Relaxed surfaces of PI3 (P63)

Miller indices refer to the conventional cell with roughly a = 7.3 Å, c = 7.7 Å. A slab's termination, or an adsorbate's site, needn't be the most stable one. Unless it was free, the lattice is the bulk crystal's, which may come from another functional.

A (10-12) slab (24 I and 8 P atoms), relaxed in r2SCAN with the first 13 atoms held:
32
Lattice="7.2597 0 0 0 14.7235 0 0 0 27.1304" pbc="T T F"
I 2.241 7.685 11.313
I 1.002 0.133 11.43
P 0 8.114 12.279
I 6.258 5.853 12.43
I 5.019 13.024 12.546
I 1.239 11.542 13.449
P 0 13.685 13.37
I 2.391 3.798 13.681
I 5.871 2.316 14.584
I 4.632 9.487 14.701
P 3.63 2.744 15.55
I 2.628 0.483 15.701
I 1.389 7.654 15.817
I 2.351 14.409 7.043
I 5.864 13.145 8.049
I 4.539 5.478 8.055
P 3.601 13.49 8.971
I 2.699 11.191 9.166
I 1.367 3.65 9.336
I 4.879 2.21 10.102
P 3.624 4.353 10.051
I 6.02 9.169 10.429
P 3.61 8.357 16.644
I 4.858 6.215 16.8
I 5.984 13.102 16.978
I 1.035 4.168 18.045
I 2.219 11.767 18.012
I 6.284 9.746 18.897
P 7.172 12.054 18.87
I 5.057 2.329 19.153
I 1.261 0.755 19.873
P 0.06 2.917 19.94

A (10-10) slab (18 I and 6 P atoms), relaxed in r2SCAN:
24
Lattice="7.2597 0 0 0 7.6596 0 0 0 32.6942" pbc="T T F"
I 2.352 0.05 7.143
I 5.828 7.584 8.837
P 3.636 1.056 9.006
I 0.945 3.76 9.108
I 2.616 0.041 11.019
P 7.233 4.878 11.092
I 4.995 3.839 11.292
I 1.232 3.871 12.975
I 6.031 0.014 13.414
I 2.249 0.024 15.154
P 0.007 1.071 15.283
I 4.624 3.86 15.398
I 6.266 0.031 17.296
P 3.623 4.901 17.411
I 1.381 3.854 17.54
I 4.858 3.844 19.281
I 2.398 0.041 19.719
I 5.895 0.009 21.402
P 3.657 1.048 21.603
I 1.014 3.871 21.675
I 2.685 7.59 23.586
P 7.253 4.886 23.688
I 5.062 3.754 23.858
I 1.278 3.88 25.551

A (10-12) slab (48 I and 16 P atoms), relaxed in r2SCAN with the first 24 atoms held:
64
Lattice="14.5195 0 0 0 14.7235 0 0 0 27.363" pbc="T T F"
I 1.002 0.133 11.43
I 8.262 0.133 11.43
P 0 8.114 12.279
P 7.26 8.114 12.279
I 6.258 5.853 12.43
I 13.518 5.853 12.43
I 5.019 13.024 12.546
I 12.279 13.024 12.546
I 1.239 11.542 13.449
I 8.499 11.542 13.449
P 0 13.685 13.37
P 7.26 13.685 13.37
I 2.391 3.798 13.681
I 9.651 3.798 13.681
I 5.871 2.316 14.584
I 13.13 2.316 14.584
I 4.632 9.487 14.701
I 11.891 9.487 14.701
P 3.63 2.744 15.55
P 10.89 2.744 15.55
I 2.628 0.483 15.701
I 9.888 0.483 15.701
I 1.389 7.654 15.817
I 8.649 7.654 15.817
I 2.382 14.415 7.057
I 4.577 5.42 8.037
I 5.835 12.953 8.022
I 11.809 5.5 8.082
I 13.153 13.125 8.377
P 3.614 13.458 8.984
I 2.599 11.218 9.23
I 1.396 3.625 9.339
I 8.666 3.593 9.307
I 9.937 11.354 9.441
P 11.17 13.408 9.728
I 4.899 2.176 10.125
P 3.657 4.328 10.05
P 10.878 4.377 10.073
I 12.219 2.275 10.161
I 6.048 9.166 10.395
I 13.279 9.173 10.408
I 2.229 7.664 11.255
I 9.503 7.673 11.318
I 12.157 5.988 16.566
P 3.618 8.32 16.641
I 4.851 6.174 16.76
P 10.848 8.078 16.88
I 6.027 13.195 16.926
I 13.37 13.237 16.877
I 9.508 11.696 17.753
I 8.289 4.118 17.902
I 2.213 11.594 17.944
I 1.105 4.142 18.035
I 6.271 9.835 18.842
P 7.282 12.085 18.751
P 14.478 12.152 18.81
I 13.29 10.005 19.011
I 12.37 2.301 19.127
I 5.075 2.338 19.157
I 10.236 7.73 19.447
I 8.552 0.772 19.869
P 0.092 2.933 19.938
P 7.365 2.944 19.864
I 1.317 0.784 19.951

A (10-12) slab (48 I and 16 P atoms), relaxed in r2SCAN with the first 24 atoms held:
64
Lattice="14.5195 0 0 0 14.7235 0 0 0 27.363" pbc="T T F"
I 1.002 0.133 11.43
I 8.262 0.133 11.43
P 0 8.114 12.279
P 7.26 8.114 12.279
I 6.258 5.853 12.43
I 13.518 5.853 12.43
I 5.019 13.024 12.546
I 12.279 13.024 12.546
I 1.239 11.542 13.449
I 8.499 11.542 13.449
P 0 13.685 13.37
P 7.26 13.685 13.37
I 2.391 3.798 13.681
I 9.651 3.798 13.681
I 5.871 2.316 14.584
I 13.13 2.316 14.584
I 4.632 9.487 14.701
I 11.891 9.487 14.701
P 3.63 2.744 15.55
P 10.89 2.744 15.55
I 2.628 0.483 15.701
I 9.888 0.483 15.701
I 1.389 7.654 15.817
I 8.649 7.654 15.817
I 2.363 14.41 7.068
I 4.58 5.425 8.049
I 5.83 12.966 8.022
I 11.818 5.475 8.08
I 13.122 13.05 8.36
P 3.607 13.46 8.989
I 2.606 11.213 9.235
I 1.39 3.635 9.338
I 8.66 3.596 9.31
I 9.868 11.307 9.385
P 11.123 13.345 9.685
I 4.889 2.177 10.133
P 3.65 4.33 10.057
P 10.882 4.358 10.072
I 12.201 2.247 10.162
I 6.051 9.164 10.393
I 13.289 9.163 10.398
I 2.234 7.665 11.271
I 9.505 7.665 11.327
I 12.164 6.003 16.56
P 3.616 8.329 16.643
I 4.853 6.184 16.771
P 10.859 8.093 16.843
I 6.01 13.185 16.92
I 13.369 13.262 16.907
I 9.503 11.732 17.784
I 8.295 4.139 17.933
I 1.095 4.157 18.024
I 2.216 11.612 17.96
I 6.277 9.824 18.83
P 7.26 12.088 18.755
P 14.485 12.179 18.835
I 13.289 10.034 19.031
I 5.078 2.337 19.158
I 12.359 2.348 19.16
I 10.258 7.782 19.433
I 8.556 0.768 19.852
P 7.365 2.937 19.877
P 0.092 2.973 19.946
I 1.307 0.818 19.971

A (0001) slab (12 I and 4 P atoms), relaxed in r2SCAN with the first 8 atoms held:
16
Lattice="7.2597 0 0 -3.6299 6.2871 0 0 0 26.8169" pbc="T T F"
I -1.002 2.182 10.97
I 2.241 4.328 10.97
I -1.239 6.064 10.97
P 0 4.191 12.017
I 4.869 0.224 14.8
I 1.389 1.959 14.8
I 4.632 4.105 14.8
P 3.63 2.096 15.847
I 4.862 0.225 7.119
I 1.393 1.964 7.119
I 4.634 4.099 7.119
P 3.63 2.096 8.166
I -1.056 2.214 18.682
I 2.241 4.266 18.682
I -1.185 6.095 18.682
P 0 4.191 19.72

A (10-13) slab (30 I and 10 P atoms), relaxed in r2SCAN with the first 14 atoms held:
40
Lattice="7.2597 0 0 3.6299 20.3573 0 0 0 25.863" pbc="T T F"
I 8.499 10.358 10.966
P 7.26 12.487 11.232
I 6.258 19.439 11.412
P 3.63 1.337 11.626
I 4.632 8.129 11.871
I 9.651 17.21 12.317
I 1.389 6.141 12.679
I 5.871 15.602 12.97
I 4.869 4.533 13.331
P 3.63 6.662 13.598
I 2.628 13.614 13.777
P 3.63 15.87 13.992
I 1.002 2.304 14.237
I 6.021 11.385 14.683
I 4.592 19.719 7.051
I 6.016 8.404 7.465
I 8.636 17.747 7.959
I 2.245 6.935 8.256
I 4.86 16.187 8.609
P 3.617 18.317 8.834
I 6.307 4.883 9.048
P 7.246 7.168 9.22
I 8.248 13.944 9.503
I 2.363 2.685 9.994
I 5.022 11.954 10.327
I 5.851 1.08 10.556
I 5.028 0.288 14.962
I 2.223 9.808 15.49
I 4.865 19.081 15.753
P 7.226 0.849 15.942
I 6.23 7.786 16.135
P 7.19 10.054 16.397
I 8.285 16.886 16.661
I 2.393 5.546 17.111
I 5.071 14.875 17.503
I 5.871 3.953 17.753
I 8.552 13.24 17.961
I 2.649 1.892 18.394
P 7.335 15.359 18.353
P 3.614 4.14 18.737
